Relaxed crystal structures

LuTa3O9 (P21/m), relaxed in r2SCAN:
{"group": "P2_1/m", "cell": {"a": 6.364, "b": 7.555, "c": 6.251, "beta": 95.46}, "sites": [["Lu", "2e", 0.4441, 0.25, 0.0516], ["Ta", "2a", 0, 0, 0], ["Ta", "4f", 0.7328, -0.0013, 0.4235], ["O", "4f", 0.708, 0.0406, 0.0686], ["O", "4f", 0.0386, -0.0257, 0.3189], ["O", "4f", 0.4233, 0.0618, 0.333], ["O", "2e", 0.0823, 0.25, 0.0394], ["O", "2e", 0.7595, 0.25, 0.4125], ["O", "2e", 0.3178, 0.25, 0.6861]]}
